Relaxed structures from a DFT study of a regular In-O bond near the interface of amorphous Al2O3 on amorphous InGaZn4O7

They can include metastable forms and reference structures, such as a clean host or a free molecule. Learned potentials proposed many of the starting structures, and made any amorphous part.

A reaction's end (Al52FGa11HIn11O155Zn44), relaxed in r2SCAN:
275
Lattice="11 0 0 0 11 0 0 0 25.5228" pbc="T T T"
O 2.134 0.313 0.032
Al 3.579 1.336 0.055
Zn 3.499 4.367 0.059
O 5.452 3.867 0.178
O 8.533 7.779 0.171
Zn 0.632 1.491 0.327
Al 10.583 4.628 0.298
Zn 2.237 6.934 0.329
Zn 10.488 7.91 0.442
Zn 5.039 8.627 0.353
Ga 6.567 0.5 0.499
O 6.958 9.738 0.566
In 7.5 5.854 0.667
O 3.163 8.828 0.783
Zn 8.514 2.3 1.342
O 2.969 5.601 1.447
O 5.952 7.227 1.418
O 4.038 1.752 1.721
O 10.24 1.442 1.773
F 1.571 2.808 1.903
O 6.853 1.345 2.11
O 7.72 3.978 2.052
O 10.632 4.608 2.102
O 0.85 7.559 2.103
In 7.732 8.498 2.11
In 5.693 3.181 2.298
Zn 4.445 6.501 2.388
Zn 1.309 5.629 2.541
O 8.524 6.619 2.573
Zn 2.346 8.813 2.627
Zn 10.777 10.868 2.785
Ga 3.211 0.763 3.046
Zn 10.903 2.806 2.987
O 9.583 9.339 2.956
O 1.737 10.637 3.066
H 2.188 2.665 3.18
O 4.886 4.878 3.367
In 8.894 4.872 3.614
Zn 10.524 7.692 3.564
O 3.824 7.899 3.64
O 7.018 9.596 3.695
Zn 6.435 0.639 3.885
O 4.557 10.9 3.879
O 2.517 2.273 4.045
O 5.616 2.513 4.427
O 1.978 5.406 4.411
Zn 5.301 8.965 4.467
Ga 8.72 10.001 4.611
O 10.21 3.367 4.683
O 10.356 0.16 4.782
In 3.529 3.906 4.818
Zn 5.809 5.79 4.828
O 0.98 8.363 4.863
O 9.991 6.302 5.003
Zn 2.643 7.273 5.076
Zn 1.086 10.317 5.25
O 7.614 5.035 5.312
O 7.76 0.418 5.409
O 6.419 7.412 5.584
Zn 4.402 0.553 5.727
In 0.405 4.811 5.723
O 9.002 8.641 5.822
Zn 9.5 1.54 5.941
Ga 8.189 6.88 5.934
O 2.541 0.249 6.176
In 6.555 3.262 6.209
O 4.773 4.725 6.168
O 5.098 9.75 6.262
O 1.91 3.597 6.647
In 10.825 7.95 6.629
O 3.319 7.699 6.828
Zn 6.712 10.773 6.939
Zn 1.616 1.647 7.025
O 5.495 1.468 7.075
O 8.297 2.485 7.159
Zn 5.432 8.133 7.268
O 0.63 6.144 7.412
O 0.861 9.529 7.429
Zn 2.953 9.599 7.374
O 10.798 1.497 7.585
O 8.807 6.889 7.748
Zn 4.758 5.101 8.066
O 6.329 4.027 8.249
Zn 2.41 6.792 8.228
O 6.83 9.588 8.448
Ga 2.031 3.843 8.518
Zn 4.304 1.189 8.591
Zn 9.781 2.874 8.554
O 5.656 6.756 8.57
Zn 0.124 10.847 8.627
Zn 7.061 2.323 8.791
O 2.631 2.13 8.884
Zn 7.365 5.63 8.878
Zn 10.296 5.727 8.937
O 3.917 10.305 8.931
O 3.159 5.132 9.146
In 8.432 8.501 9.196
O 0.452 4.01 9.408
O 8.855 4.476 9.355
O 9.588 10.16 9.684
O 2.378 7.749 9.84
O 5.749 1.392 9.948
O 8.622 2.046 10.072
Zn 5.746 10.22 10.074
O 10.454 7.17 10.229
O 1.219 10.99 10.25
O 7.574 7.071 10.444
Zn 5.576 7.291 10.422
In 2.889 9.62 10.682
Ga 8.609 0.375 10.817
In 2.187 1.718 10.982
Ga 1.097 7.285 11.042
Ga 8.461 3.689 11.105
Zn 3.487 5.126 11.24
O 6.638 3.922 11.337
O 4.799 8.848 11.258
O 7.239 10.334 11.328
Ga 5.45 2.488 11.384
Zn 0.44 4.411 11.374
Zn 10.844 10.025 11.413
O 3.745 3.203 11.516
O 3.523 0.326 11.805
O 9.641 4.954 11.845
Zn 9.015 6.948 11.758
O 1.718 5.791 12.034
O 4.961 6.149 11.953
O 1.224 8.826 12.037
O 9.808 0.434 12.195
O 0.749 2.675 12.153
O 9.425 8.654 12.644
Zn 6.494 5.312 12.766
O 8.469 2.652 12.869
Zn 4.748 7.851 12.99
Zn 7.766 9.583 13.025
O 5.663 1.63 13.115
Ga 10.202 2.004 13.132
Al 4.149 0.542 13.409
O 8.017 6.237 13.611
Zn 0.033 8.596 13.683
Zn 9.681 5.288 13.8
O 3.017 7.54 13.872
Zn 4.313 3.282 14.032
Al 2.008 6.083 14.022
Ga 7.123 2.438 14.101
Zn 1.587 2.691 14.148
O 6.354 8.329 14.1
O 2.721 4.438 14.215
O 0.224 6.678 14.216
O 3.213 1.673 14.273
O 6.184 4.082 14.32
O 4.239 9.989 14.322
O 0.224 1.252 14.409
O 10.527 3.724 14.385
O 7.214 10.646 14.592
O 1.248 9.634 14.828
Al 2.868 8.93 14.935
Al 7.577 7.316 14.968
Al 5.795 9.769 15.247
Al 0.37 0.003 15.55
O 7.8 1.902 15.747
O 9.053 7.822 15.834
O 9.712 10.425 15.937
Al 8.131 0.195 15.962
Al 5.885 4.783 16.044
O 4.338 5.703 15.998
O 1.816 6.018 15.98
Al 0.176 6.72 16.046
O 4.575 3.256 16.134
Al 10.748 3.773 16.107
Al 2.959 4.438 16.137
O 1.486 3.26 16.249
O 6.818 6.379 16.227
O 5.316 0.168 16.539
O 10.091 5.421 16.57
O 3.186 8.425 16.582
O 6.373 8.912 16.694
O 7.38 4.159 16.964
Al 9.726 8.973 16.959
O 0.89 0.538 17.061
Al 4.815 1.79 17.085
O 0.328 8.204 17.055
O 9.838 2.861 17.235
Al 3.491 6.499 17.395
Al 1.597 2.004 17.528
Al 7.94 2.537 17.518
Al 8.518 5.391 17.516
O 7.726 0.039 17.706
Al 6.398 7.473 17.792
Al 1.918 8.666 17.819
O 3.268 1.543 17.927
O 3.053 4.731 17.924
Al 6.068 10.265 17.973
O 6.14 2.343 18.184
O 5.001 6.565 18.426
O 7.761 6.62 18.561
O 2.401 7.206 18.614
O 9.455 9.438 18.653
O 2.204 10.047 18.831
O 1.069 2.948 18.92
O 8.754 1.919 19.093
Al 10.17 3.087 19.093
O 9.142 4.589 19.069
O 5.948 8.833 19.066
Al 8.918 0.155 19.229
Al 3.311 0.356 19.247
O 5.071 0.152 19.319
Al 2.479 4.196 19.481
Al 5.71 3.099 19.7
O 6.42 4.695 20.031
O 1.099 5.312 20.046
Al 9.973 8.504 20.047
O 3.909 3.105 20.099
Al 8.155 5.632 20.133
Al 5.157 5.932 20.07
O 0.7 8.424 20.132
O 10.643 0.27 20.249
Al 1.988 6.972 20.321
Al 1.149 10.157 20.41
O 9.335 6.982 20.457
O 7.722 10.808 20.531
O 3.535 5.578 20.629
Al 4.999 8.645 20.554
O 2.417 0.429 20.782
Al 6.078 0.349 20.871
O 10.489 3.054 20.932
O 3.269 8.339 20.967
O 5.885 2.081 21.136
O 5.817 7.163 21.178
Al 0.517 4.398 21.409
O 9.47 9.188 21.619
O 5.242 9.986 21.644
Al 10.703 1.451 21.659
Al 4.242 2.632 21.836
O 2.123 3.792 22.041
O 8.294 5.571 22
O 1.789 6.647 22.129
Al 8.989 7.313 22.173
Al 8.373 10.495 22.203
O 0.903 10.081 22.352
O 9.182 1.147 22.495
Al 3.237 5.339 22.506
Al 2.305 0.333 22.573
Al 2.932 8.079 22.74
O 3.923 1.158 22.76
O 4.66 4.08 22.822
O 6.786 0.326 22.942
O 1.032 1.631 22.911
O 10.716 4.864 22.933
O 7.594 7.932 23.01
O 4.167 6.834 23.147
Al 5.931 7.221 23.074
Al 8.886 4.606 23.31
O 10.392 7.516 23.263
O 7.491 3.399 23.37
Al 10.578 9.325 23.382
Al 5.017 10.563 23.368
Al 7.83 1.677 23.501
O 3.205 9.859 23.486
Al 0.767 6.377 23.64
Al 1.583 3.269 23.762
O 8.921 9.964 23.875
Al 5.982 4.22 24.014
O 2.237 5.096 24.095
O 5.711 8.876 24.077
O 6.461 5.888 24.221
O 1.906 7.869 24.218
Al 7.666 8.9 24.545
O 2.932 2.717 24.788
O 0.269 3.207 25.037
Al 2.071 9.575 25.021
O 4.992 0.402 25.055
O 8.983 4.792 25.087
O 0.257 9.517 25.091
O 7.893 1.494 25.224
O 0.303 6.169 25.41

A reaction's end (Al52FGa11HIn11O155Zn44), relaxed in r2SCAN:
275
Lattice="11 0 0 0 11 0 0 0 25.5228" pbc="T T T"
Zn 0.549 1.321 0.052
O 5.682 3.866 0.215
O 8.606 7.775 0.18
Al 10.638 4.604 0.358
Zn 5.053 8.698 0.366
Ga 6.618 0.513 0.486
Zn 3.74 4.139 0.493
Zn 10.576 7.867 0.531
In 7.559 5.87 0.617
O 7.017 9.749 0.556
O 3.21 9.149 0.765
H 3.427 10.786 1.18
O 3.41 0.771 1.286
O 5.976 7.276 1.333
Zn 8.722 2.184 1.371
O 3.076 5.675 1.466
O 10.541 1.494 1.762
O 6.826 1.37 2.086
O 8.055 3.866 2.079
O 10.912 4.501 2.133
In 7.734 8.465 2.117
F 3.947 3.035 2.22
O 0.792 7.611 2.173
In 6.053 3.369 2.393
Zn 4.524 6.635 2.419
Zn 1.381 5.772 2.545
O 8.433 6.517 2.532
Zn 2.323 8.829 2.549
Zn 10.713 10.869 2.795
O 9.528 9.343 2.966
Ga 2.943 0.913 3.086
Zn 0.345 2.794 3.144
O 1.625 10.569 3.157
O 5.117 5.067 3.349
O 3.799 7.997 3.625
O 6.938 9.623 3.642
In 9.014 4.861 3.678
Zn 10.562 7.79 3.695
O 4.402 0.16 3.877
Zn 6.32 0.685 3.87
O 2.134 2.388 3.87
O 5.686 2.624 4.382
In 3.588 3.857 4.439
O 2.066 5.46 4.391
Zn 5.277 9.009 4.476
Ga 8.638 10.037 4.607
O 10.255 3.374 4.715
O 10.275 0.176 4.788
Zn 5.792 5.848 4.955
O 10.042 6.302 4.981
O 0.979 8.371 4.994
Zn 2.667 7.309 5.103
Zn 1.038 10.332 5.194
O 7.674 0.451 5.373
O 7.641 5.091 5.354
In 0.487 4.844 5.714
O 6.405 7.478 5.657
O 9.006 8.627 5.732
Zn 4.267 0.559 5.762
Zn 9.461 1.599 5.92
Ga 8.176 6.903 5.948
O 4.645 4.657 6.059
O 2.421 0.23 6.229
In 6.499 3.296 6.217
O 5.058 9.804 6.223
O 1.833 3.594 6.709
In 10.776 7.968 6.725
O 3.318 7.732 6.866
Zn 6.643 10.842 6.928
O 5.406 1.503 7.048
Zn 1.53 1.691 6.99
O 8.228 2.486 7.163
Zn 5.391 8.213 7.304
O 0.627 6.153 7.44
Zn 2.827 9.6 7.44
O 10.726 1.504 7.6
O 0.81 9.482 7.604
O 8.853 6.98 7.748
Zn 4.669 5.133 7.943
O 6.244 4.058 8.231
Zn 2.38 6.805 8.247
O 6.77 9.62 8.426
Zn 9.733 2.9 8.548
Ga 1.977 3.85 8.546
Zn 4.247 1.218 8.586
O 5.608 6.756 8.552
Zn 0.082 10.897 8.669
Zn 7.016 2.368 8.796
O 2.586 2.144 8.935
Zn 7.28 5.635 8.909
Zn 10.268 5.741 8.944
O 3.88 10.323 8.935
O 3.138 5.129 9.147
In 8.372 8.546 9.203
O 8.797 4.51 9.338
O 0.398 4.024 9.444
O 9.538 10.186 9.709
O 5.712 1.419 9.938
O 2.406 7.733 9.882
O 8.585 2.076 10.081
Zn 5.702 10.255 10.078
O 10.447 7.171 10.25
O 1.183 0.006 10.295
O 7.532 7.098 10.437
Zn 5.514 7.303 10.401
In 2.856 9.636 10.694
Ga 8.575 0.408 10.835
In 2.168 1.732 11.006
Ga 8.44 3.712 11.106
Ga 1.089 7.29 11.053
Zn 3.476 5.142 11.209
O 6.617 3.941 11.331
O 4.777 8.868 11.257
O 7.201 10.36 11.328
Ga 5.433 2.503 11.385
Zn 0.421 4.429 11.393
Zn 10.801 10.026 11.428
O 3.738 3.226 11.578
Zn 8.994 6.964 11.738
O 3.516 0.342 11.809
O 9.616 4.971 11.844
O 4.941 6.165 11.95
O 1.199 8.834 12.044
O 1.71 5.799 12.054
O 9.772 0.45 12.216
O 0.734 2.692 12.172
O 9.402 8.664 12.646
Zn 6.478 5.335 12.76
O 8.453 2.678 12.879
Zn 4.732 7.866 12.983
Zn 7.742 9.593 13.014
O 5.657 1.638 13.115
Ga 10.184 2.023 13.14
Al 4.14 0.559 13.413
O 8.003 6.255 13.609
Zn 0.013 8.597 13.685
Zn 9.669 5.314 13.8
O 3.011 7.558 13.882
Zn 4.296 3.304 13.985
Al 2.006 6.099 14.013
Ga 7.107 2.451 14.105
Zn 1.579 2.708 14.145
O 6.335 8.335 14.1
O 2.716 4.457 14.226
O 0.225 6.69 14.237
O 3.205 1.691 14.279
O 6.168 4.096 14.311
O 4.226 10.008 14.325
O 0.206 1.281 14.424
O 10.523 3.752 14.379
O 7.207 10.645 14.593
O 1.234 9.646 14.814
Al 2.855 8.951 14.938
Al 7.568 7.336 14.964
Al 5.78 9.779 15.242
Al 0.368 0.014 15.538
O 7.778 1.906 15.753
O 9.03 7.857 15.839
O 9.713 10.449 15.94
Al 8.126 0.203 15.956
Al 5.881 4.781 16.036
O 4.354 5.725 15.993
O 1.839 6.04 15.996
O 4.578 3.264 16.138
Al 10.748 3.787 16.098
Al 2.974 4.446 16.126
Al 0.199 6.728 16.065
O 1.488 3.27 16.25
O 6.86 6.37 16.241
O 5.318 0.185 16.54
O 10.086 5.439 16.566
O 3.174 8.467 16.593
O 6.329 8.907 16.686
O 0.926 0.515 17.05
O 7.362 4.15 16.958
Al 9.732 8.994 16.952
Al 4.818 1.802 17.098
O 0.332 8.223 17.063
O 9.839 2.857 17.212
Al 3.479 6.525 17.372
Al 1.609 1.994 17.512
Al 7.931 2.545 17.522
Al 8.48 5.416 17.476
O 7.726 0.024 17.7
Al 6.4 7.482 17.793
Al 1.918 8.712 17.845
O 3.072 4.746 17.908
O 3.274 1.549 17.952
Al 6.063 10.267 17.961
O 6.135 2.34 18.226
O 4.991 6.596 18.428
O 7.74 6.611 18.578
O 2.385 7.217 18.598
O 9.481 9.448 18.653
O 1.074 2.944 18.901
O 2.215 10.082 18.889
O 9.133 4.587 19.022
O 8.773 1.91 19.078
Al 10.171 3.101 19.052
O 6.008 8.842 19.066
Al 8.927 0.148 19.21
O 5.075 0.137 19.322
Al 3.318 0.394 19.313
Al 2.488 4.185 19.436
Al 5.673 3.074 19.752
O 6.419 4.663 20.049
Al 10.012 8.504 20.034
O 3.866 3.088 20.095
O 1.141 5.287 20.055
Al 8.18 5.617 20.116
Al 5.185 5.928 20.055
O 0.737 8.436 20.157
O 10.68 0.272 20.268
Al 2.023 6.966 20.308
O 9.37 6.973 20.424
Al 5.046 8.63 20.529
Al 1.189 10.169 20.473
O 7.744 10.825 20.522
O 3.574 5.57 20.631
Al 6.095 0.344 20.854
O 2.479 0.426 20.903
O 10.471 3.086 20.884
O 3.329 8.304 20.924
O 5.755 2.034 21.197
O 5.866 7.151 21.169
Al 0.577 4.342 21.398
Al 10.673 1.497 21.617
O 9.49 9.175 21.604
O 5.294 9.972 21.627
Al 4.084 2.661 21.874
O 8.359 5.546 21.985
O 2.216 3.757 22.064
O 1.823 6.659 22.108
Al 9.021 7.299 22.138
Al 8.409 10.485 22.187
O 0.92 10.05 22.414
O 9.188 1.143 22.476
Al 3.291 5.337 22.501
Al 2.191 0.359 22.74
Al 3.001 8.054 22.692
O 6.839 0.28 22.946
O 0.939 1.744 22.866
O 4.68 4.067 22.854
O 10.781 4.809 22.926
O 3.754 1.304 23.017
O 7.651 7.918 23.003
O 4.22 6.81 23.148
Al 5.997 7.185 23.059
O 10.415 7.492 23.238
Al 8.932 4.581 23.311
O 7.54 3.367 23.369
Al 10.586 9.292 23.407
O 3.357 9.738 23.411
Al 5.153 10.38 23.37
Al 7.87 1.644 23.523
Al 0.751 6.352 23.591
Al 1.591 3.357 23.817
O 8.964 9.96 23.87
Al 6.037 4.201 24.002
O 2.223 5.135 24.05
O 5.796 8.802 24.095
O 6.537 5.862 24.179
O 1.974 7.827 24.209
Al 7.734 8.876 24.558
O 2.002 0.315 24.73
O 5.108 0.379 24.944
Al 2.092 9.493 24.897
Al 3.55 1.239 24.983
O 2.893 2.828 24.971
O 0.301 3.183 25.087
O 9.053 4.784 25.086
O 0.285 9.459 25.118
O 8.023 1.446 25.245
O 0.35 6.141 25.405
Zn 2.443 6.545 25.498

A reaction's end (Al52FGa11HIn11O155Zn44), relaxed in HSE06:
275
Lattice="11 0 0 0 11 0 0 0 25.5228" pbc="T T T"
O 2.135 0.313 0.005
Al 3.583 1.329 0.033
Zn 3.516 4.363 0.051
O 5.465 3.872 0.17
O 8.538 7.783 0.163
Zn 0.639 1.499 0.304
Al 10.59 4.645 0.274
Zn 2.243 6.935 0.295
Zn 5.043 8.625 0.324
Zn 10.494 7.918 0.418
Ga 6.569 0.49 0.471
O 6.961 9.73 0.544
In 7.501 5.857 0.653
O 3.16 8.829 0.747
Zn 8.51 2.281 1.315
O 2.974 5.613 1.423
O 5.943 7.23 1.386
O 4.05 1.741 1.696
O 10.248 1.444 1.751
F 1.582 2.8 1.962
O 7.741 3.962 2.036
O 6.852 1.33 2.077
O 10.639 4.631 2.071
O 0.856 7.568 2.104
In 7.731 8.491 2.086
In 5.725 3.178 2.287
Zn 4.45 6.502 2.376
Zn 1.318 5.639 2.519
O 8.44 6.59 2.545
Zn 2.365 8.822 2.587
Zn 10.765 10.869 2.76
O 9.585 9.325 2.937
Ga 3.24 0.772 3.031
Zn 10.877 2.834 2.952
O 1.753 10.649 3.057
H 2.187 2.64 3.228
O 4.883 4.87 3.348
In 8.887 4.882 3.599
Zn 10.561 7.721 3.582
O 3.825 7.907 3.628
O 7.03 9.595 3.66
Zn 6.444 0.664 3.885
O 4.566 10.921 3.895
O 2.586 2.268 4.068
O 5.734 2.541 4.384
O 1.976 5.42 4.407
Zn 5.33 8.961 4.45
Ga 8.714 9.986 4.588
O 10.213 3.406 4.652
O 10.347 0.152 4.755
In 3.517 3.949 4.791
Zn 5.839 5.745 4.817
O 0.982 8.381 4.894
O 9.994 6.311 4.966
Zn 2.649 7.304 5.074
Zn 1.097 10.336 5.169
O 7.639 5.034 5.317
O 7.769 0.387 5.41
O 6.412 7.39 5.562
In 0.398 4.827 5.701
Zn 4.341 0.469 5.76
O 9.005 8.626 5.792
Ga 8.182 6.879 5.918
Zn 9.475 1.486 5.971
O 4.77 4.698 6.15
O 2.481 0.207 6.214
In 6.552 3.237 6.208
O 5.132 9.723 6.246
In 10.806 7.952 6.63
O 1.866 3.602 6.651
O 3.29 7.7 6.847
Zn 6.691 10.778 6.939
O 5.447 1.462 7.042
Zn 1.594 1.655 7.033
O 8.272 2.457 7.17
Zn 5.373 8.098 7.236
O 0.597 6.142 7.395
O 0.813 9.458 7.534
Zn 2.843 9.575 7.451
O 10.775 1.471 7.596
O 8.794 6.914 7.738
Zn 4.756 5.103 8.05
O 6.327 4.034 8.225
Zn 2.367 6.786 8.244
Ga 2.011 3.84 8.519
O 6.833 9.647 8.485
Zn 4.291 1.186 8.591
Zn 9.765 2.859 8.568
O 5.657 6.759 8.565
Zn 0.097 10.835 8.661
Zn 7.052 2.349 8.818
O 2.608 2.13 8.887
Zn 7.366 5.636 8.863
O 3.886 10.306 8.936
Zn 10.291 5.726 8.953
O 3.15 5.124 9.123
In 8.398 8.515 9.169
O 0.441 4.012 9.416
O 8.842 4.474 9.363
O 9.56 10.141 9.715
O 5.729 1.409 9.949
O 2.396 7.742 9.862
O 8.613 2.047 10.093
Zn 5.745 10.242 10.104
O 10.486 7.137 10.262
O 1.218 10.986 10.27
O 7.583 7.096 10.43
Zn 5.579 7.294 10.422
In 2.886 9.621 10.694
Ga 8.605 0.377 10.839
In 2.184 1.709 10.987
Ga 8.457 3.687 11.12
Ga 1.121 7.277 11.067
Zn 3.493 5.118 11.25
O 4.795 8.852 11.256
Ga 5.437 2.481 11.401
O 6.637 3.903 11.362
Zn 0.434 4.408 11.391
Zn 10.833 10.002 11.419
O 7.216 10.391 11.382
O 3.736 3.194 11.498
Zn 9.023 6.958 11.747
O 3.519 0.327 11.817
O 9.632 4.945 11.858
O 4.97 6.152 11.954
O 1.231 8.823 12.047
O 1.729 5.781 12.053
O 9.822 0.436 12.194
O 0.754 2.665 12.158
O 9.434 8.656 12.658
Zn 6.491 5.304 12.786
O 8.479 2.646 12.894
Zn 4.746 7.858 12.992
Zn 7.774 9.587 13.041
O 5.651 1.64 13.135
Ga 10.21 1.994 13.136
Al 4.141 0.543 13.42
O 8.013 6.242 13.622
Zn 0.046 8.589 13.698
Zn 9.681 5.294 13.812
O 3.021 7.544 13.891
Al 2.022 6.083 14.047
Ga 7.128 2.433 14.116
Zn 4.317 3.266 14.08
O 6.355 8.336 14.107
Zn 1.581 2.697 14.162
O 2.731 4.439 14.237
O 0.24 6.678 14.239
O 3.203 1.671 14.278
O 6.187 4.074 14.34
O 4.238 9.994 14.338
O 0.213 1.259 14.431
O 10.547 3.739 14.398
O 7.219 10.648 14.613
O 1.252 9.645 14.847
Al 7.57 7.32 14.978
Al 2.867 8.935 14.951
Al 5.799 9.772 15.256
Al 0.371 0.011 15.568
O 7.801 1.899 15.766
O 9.038 7.83 15.847
Al 8.129 0.193 15.983
O 4.34 5.694 16.013
O 1.829 6.018 16
O 9.714 10.429 15.953
Al 10.761 3.784 16.116
Al 5.889 4.783 16.057
Al 0.193 6.717 16.062
O 4.581 3.25 16.16
Al 2.966 4.435 16.155
O 6.804 6.382 16.229
O 1.493 3.266 16.265
O 5.323 0.171 16.552
O 10.099 5.43 16.582
O 3.179 8.422 16.594
O 6.362 8.91 16.7
O 7.388 4.166 16.967
Al 9.725 8.973 16.962
O 0.892 0.553 17.073
Al 4.827 1.786 17.11
O 0.326 8.202 17.061
O 9.842 2.886 17.243
Al 3.486 6.497 17.399
Al 1.605 2.012 17.541
Al 7.95 2.549 17.522
Al 8.531 5.384 17.527
O 7.727 0.023 17.719
Al 6.396 7.469 17.791
Al 1.914 8.661 17.828
O 3.272 1.541 17.938
O 3.059 4.731 17.936
Al 6.071 10.259 17.977
O 6.153 2.351 18.197
O 4.996 6.574 18.431
O 7.758 6.611 18.558
O 2.394 7.199 18.616
O 9.466 9.44 18.655
O 2.203 10.043 18.833
O 1.074 2.954 18.928
O 8.769 1.912 19.08
Al 10.176 3.088 19.095
O 9.142 4.587 19.081
O 5.956 8.831 19.067
Al 8.922 0.151 19.227
Al 3.314 0.347 19.247
O 5.074 0.15 19.316
Al 2.486 4.199 19.49
Al 5.712 3.106 19.708
O 6.418 4.701 20.034
Al 9.98 8.51 20.047
O 3.916 3.112 20.103
O 1.105 5.309 20.051
Al 8.152 5.638 20.13
Al 5.157 5.936 20.069
O 0.706 8.426 20.134
O 10.644 0.268 20.247
Al 1.996 6.967 20.32
O 9.322 6.997 20.448
Al 1.148 10.161 20.407
Al 5.006 8.643 20.548
O 7.726 10.811 20.528
O 3.539 5.578 20.629
O 2.416 0.428 20.775
Al 6.083 0.351 20.868
O 10.496 3.048 20.931
O 3.28 8.332 20.958
O 5.883 2.082 21.135
O 5.821 7.164 21.176
Al 0.526 4.389 21.407
O 9.475 9.192 21.617
O 5.242 9.99 21.631
Al 10.71 1.445 21.655
Al 4.243 2.635 21.834
O 2.133 3.791 22.037
O 8.307 5.574 21.99
O 1.8 6.644 22.12
Al 8.992 7.315 22.164
Al 8.379 10.499 22.195
O 0.899 10.099 22.344
O 9.188 1.146 22.488
Al 3.241 5.338 22.5
Al 2.305 0.339 22.563
Al 2.944 8.074 22.725
O 3.92 1.16 22.753
O 4.665 4.076 22.824
O 6.788 0.328 22.92
O 1.036 1.639 22.905
O 10.723 4.862 22.926
O 7.6 7.926 23.005
O 4.173 6.831 23.142
Al 5.937 7.22 23.064
O 10.398 7.516 23.244
Al 8.892 4.613 23.301
O 7.501 3.404 23.361
Al 10.579 9.325 23.361
Al 5.016 10.56 23.35
Al 7.829 1.68 23.478
O 3.206 9.859 23.462
Al 0.771 6.38 23.62
Al 1.592 3.28 23.756
O 8.922 9.962 23.863
Al 5.992 4.222 24.007
O 2.244 5.1 24.085
O 5.714 8.877 24.051
O 6.469 5.887 24.211
O 1.907 7.876 24.189
Al 7.671 8.897 24.531
O 2.931 2.717 24.787
O 4.993 0.393 25.034
O 0.284 3.222 25.034
Al 2.071 9.577 24.988
O 8.989 4.805 25.071
O 0.261 9.518 25.066
O 7.885 1.487 25.195
O 0.312 6.183 25.389
